Relaxed structures: Pnma PtSi(100) on P42/nmc ZrO2(001)

3 cells of PtSi(100) on 5 of ZrO2(001), with [010] along [100]; the film is strained by +1.0% and −0.3% in the plane and −0.2% along its normal. The learned potential PET-MAD placed the film on the substrate, for up to three pairs of terminations. DFT then relaxed up to 6 Å on each side of the interface, with the rest of the substrate held and the rest of the film rigid, and the same atoms of each slab alone.

The interface (70 O, 30 Pt, 30 Si and 35 Zr atoms), relaxed in r2SCAN+rVV10:
165
Lattice="3.5958 0 0 0 17.9792 0 0 0 46.08" pbc="T T F"
O 1.779 0.008 7.07
O 1.779 3.603 7.07
O 1.779 7.199 7.07
O 1.779 10.795 7.07
O 1.779 14.391 7.07
Zr 1.781 1.804 8.018
Zr 1.781 5.4 8.018
Zr 1.781 8.995 8.018
Zr 1.781 12.591 8.018
Zr 1.781 16.187 8.018
O 3.58 1.808 8.955
O 3.58 5.404 8.955
O 3.58 9 8.955
O 3.58 12.596 8.955
O 3.58 16.191 8.955
O 1.781 0.009 9.687
O 1.781 3.605 9.687
O 1.781 7.201 9.687
O 1.781 10.796 9.687
O 1.781 14.392 9.687
Zr 3.577 0.001 10.658
Zr 3.577 3.597 10.658
Zr 3.577 7.193 10.658
Zr 3.577 10.789 10.658
Zr 3.577 14.385 10.658
O 3.589 1.799 11.663
O 3.589 5.395 11.663
O 3.589 8.991 11.663
O 3.589 12.587 11.663
O 3.589 16.183 11.663
O 1.796 0 12.267
O 1.796 3.596 12.267
O 1.796 7.192 12.267
O 1.796 10.788 12.267
O 1.796 14.384 12.267
Zr 1.798 1.798 13.277
Zr 1.798 5.394 13.277
Zr 1.798 8.99 13.277
Zr 1.798 12.585 13.277
Zr 1.798 16.181 13.277
O 0 1.798 14.318
O 0 5.394 14.318
O 0 8.99 14.318
O 0 12.585 14.318
O 0 16.181 14.318
O 1.798 0 14.836
O 1.798 3.596 14.836
O 1.798 7.192 14.836
O 1.798 10.787 14.836
O 1.798 14.383 14.836
Zr 0 0 15.877
Zr 0 3.596 15.877
Zr 0 7.192 15.877
Zr 0 10.787 15.877
Zr 0 14.383 15.877
O 0 1.798 16.919
O 0 5.394 16.919
O 0 8.99 16.919
O 0 12.585 16.919
O 0 16.181 16.919
O 1.798 0 17.437
O 1.798 3.596 17.437
O 1.798 7.192 17.437
O 1.798 10.787 17.437
O 1.798 14.383 17.437
Zr 1.798 1.798 18.478
Zr 1.798 5.394 18.478
Zr 1.798 8.99 18.478
Zr 1.798 12.585 18.478
Zr 1.798 16.181 18.478
O 0.001 1.826 19.484
O 0 5.46 19.529
O 0.001 8.933 19.506
O 3.594 12.535 19.497
O 3.588 16.161 19.498
O 1.786 0.016 20.024
O 1.79 3.662 20.028
O 1.793 10.743 20.076
O 1.8 14.358 20.066
O 1.804 7.191 20.16
Zr 3.552 0.087 21.05
Zr 0.013 3.64 21.084
Zr 0.023 7.19 21.111
Zr 3.584 10.832 21.099
Zr 0.005 14.412 21.099
O 3.449 1.861 21.978
O 3.522 8.969 22.133
O 3.568 12.611 22.051
O 0.051 16.255 22.062
O 3.477 5.438 22.209
O 1.637 3.562 22.644
O 1.917 0.077 22.677
O 1.792 10.839 22.713
O 1.791 14.455 22.714
O 1.65 7.169 22.964
Zr 1.643 16.314 23.574
Zr 1.497 5.26 23.742
Zr 1.848 9.04 23.663
Zr 2.315 1.868 23.832
Zr 1.842 12.655 23.757
O 3.262 4.146 24.409
O 0.502 1.313 24.485
O 0.055 9.688 24.512
O 3.451 15.865 24.526
O 0.038 12.957 24.581
Si 3.154 4.16 26.093
Si 3.348 10.094 26.138
Si 3.326 16.096 26.184
Pt 1.357 5.484 26.741
Pt 1.564 11.391 26.916
Pt 1.537 17.374 26.912
Pt 2.974 1.952 26.965
Pt 3.07 7.828 26.971
Pt 3.139 13.833 27.025
Si 1.249 3.144 27.876
Si 1.336 9.06 27.898
Si 1.403 15.059 27.93
Si 3.331 0.141 28.692
Si 3.299 6.115 28.711
Si 3.328 12.071 28.735
Pt 1.544 4.739 29.665
Pt 1.535 10.682 29.73
Pt 1.587 16.71 29.737
Pt 3.43 2.394 29.839
Pt 3.368 8.372 29.824
Pt 3.476 14.368 29.856
Si 1.587 1.05 30.72
Si 1.541 7.033 30.727
Si 1.62 13.012 30.719
Si 3.269 4.066 31.554
Si 3.269 10.059 31.554
Si 3.269 16.052 31.554
Pt 1.471 5.434 32.518
Pt 1.471 11.427 32.518
Pt 1.471 17.42 32.518
Pt 3.271 1.751 32.574
Pt 3.271 7.744 32.574
Pt 3.271 13.737 32.574
Si 1.475 3.117 33.535
Si 1.475 9.11 33.535
Si 1.475 15.103 33.535
Si 3.277 0.161 34.398
Si 3.277 6.154 34.398
Si 3.277 12.147 34.398
Pt 1.479 4.793 35.268
Pt 1.479 10.786 35.268
Pt 1.479 16.779 35.268
Pt 3.272 2.472 35.35
Pt 3.272 8.465 35.35
Pt 3.272 14.459 35.35
Si 1.475 1.105 36.423
Si 1.475 7.097 36.423
Si 1.475 13.091 36.423
Si 3.269 4.056 37.23
Si 3.269 10.049 37.23
Si 3.269 16.043 37.23
Pt 1.47 5.327 38.078
Pt 1.47 11.32 38.078
Pt 1.47 17.313 38.078
Pt 3.271 1.779 38.184
Pt 3.271 7.772 38.184
Pt 3.271 13.765 38.184
Si 1.475 3.095 39.004
Si 1.475 9.088 39.004
Si 1.475 15.081 39.004

The strained slab of Pnma PtSi(100) alone (30 Pt and 30 Si atoms), relaxed in r2SCAN+rVV10:
60
Lattice="3.5958 0 0 0 17.9792 0 0 0 25.92" pbc="T T F"
Si 3.331 4.104 6.456
Si 3.331 10.097 6.456
Si 3.331 16.09 6.456
Pt 1.533 5.427 7.294
Pt 1.533 11.42 7.294
Pt 1.533 17.413 7.294
Pt 3.331 1.909 7.463
Pt 3.331 7.902 7.463
Pt 3.331 13.895 7.463
Si 1.533 3.166 8.277
Si 1.533 9.159 8.277
Si 1.533 15.152 8.277
Si 3.332 0.088 9.065
Si 3.332 6.081 9.065
Si 3.332 12.074 9.065
Pt 1.534 4.705 10.152
Pt 1.534 10.698 10.152
Pt 1.534 16.692 10.152
Pt 3.332 2.391 10.258
Pt 3.332 8.384 10.258
Pt 3.332 14.377 10.258
Si 1.534 1.033 11.104
Si 1.534 7.026 11.104
Si 1.534 13.019 11.104
Si 3.331 4.081 11.967
Si 3.331 10.074 11.967
Si 3.331 16.067 11.967
Pt 1.534 5.449 12.932
Pt 1.534 11.442 12.932
Pt 1.534 17.435 12.932
Pt 3.334 1.766 12.987
Pt 3.334 7.76 12.987
Pt 3.334 13.753 12.987
Si 1.537 3.132 13.948
Si 1.537 9.126 13.948
Si 1.537 15.119 13.948
Si 3.339 0.176 14.812
Si 3.339 6.169 14.812
Si 3.339 12.162 14.812
Pt 1.541 4.808 15.681
Pt 1.541 10.801 15.681
Pt 1.541 16.794 15.681
Pt 3.335 2.488 15.764
Pt 3.335 8.481 15.764
Pt 3.335 14.474 15.764
Si 1.538 1.12 16.837
Si 1.538 7.113 16.837
Si 1.538 13.106 16.837
Si 3.332 4.072 17.644
Si 3.332 10.065 17.644
Si 3.332 16.058 17.644
Pt 1.532 5.342 18.492
Pt 1.532 11.335 18.492
Pt 1.532 17.328 18.492
Pt 3.333 1.794 18.598
Pt 3.333 7.787 18.598
Pt 3.333 13.78 18.598
Si 1.537 3.11 19.418
Si 1.537 9.103 19.418
Si 1.537 15.096 19.418
